Relaxed crystal structures

Ni3Ir7 (C2/m), relaxed in r2SCAN:
{"group": "C2/m", "cell": {"a": 13.558, "b": 3.766, "c": 5.328, "beta": 101.63}, "sites": [["Ni", "2a", 0, 0, 0], ["Ni", "4i", 0.1981, 0, 0.5981], ["Ir", "2c", 0, 0, 0.5], ["Ir", "4i", 0.2013, 0, 0.107], ["Ir", "4i", 0.3985, 0, 0.6988], ["Ir", "4i", 0.3995, 0, 0.1968]]}

Ti5Fe3 (P4/mmm), relaxed in r2SCAN:
{"group": "P4/mmm", "cell": {"a": 2.965, "c": 12.467}, "sites": [["Ti", "1a", 0, 0, 0], ["Ti", "2g", 0, 0, 0.2338], ["Ti", "2h", 0.5, 0.5, 0.3833], ["Fe", "1b", 0, 0, 0.5], ["Fe", "2h", 0.5, 0.5, 0.1174]]}

Ti5Fe3 (Im-3m), relaxed in r2SCAN:
{"group": "Im-3m", "cell": {"a": 6.156}, "sites": [["Ti", "2a", 0, 0, 0], ["Ti", "8c", 0.25, 0.25, 0.25], ["Fe", "6b", 0, 0.5, 0.5]]}

Cr5Ga (Cmmm), relaxed in r2SCAN:
{"group": "Cmmm", "cell": {"a": 4.219, "b": 12.648, "c": 2.997}, "sites": [["Cr", "2a", 0, 0, 0], ["Cr", "4i", 0, 0.3301, 0], ["Cr", "4j", 0, 0.1653, 0.5], ["Ga", "2c", 0.5, 0, 0.5]]}

Fe2Ir (P4/mmm), relaxed in r2SCAN:
{"group": "P4/mmm", "cell": {"a": 2.955, "c": 8.924}, "sites": [["Fe", "1a", 0, 0, 0], ["Ir", "2h", 0.5, 0.5, 0.1726], ["Fe", "2g", 0, 0, 0.3446], ["Fe", "1d", 0.5, 0.5, 0.5]]}
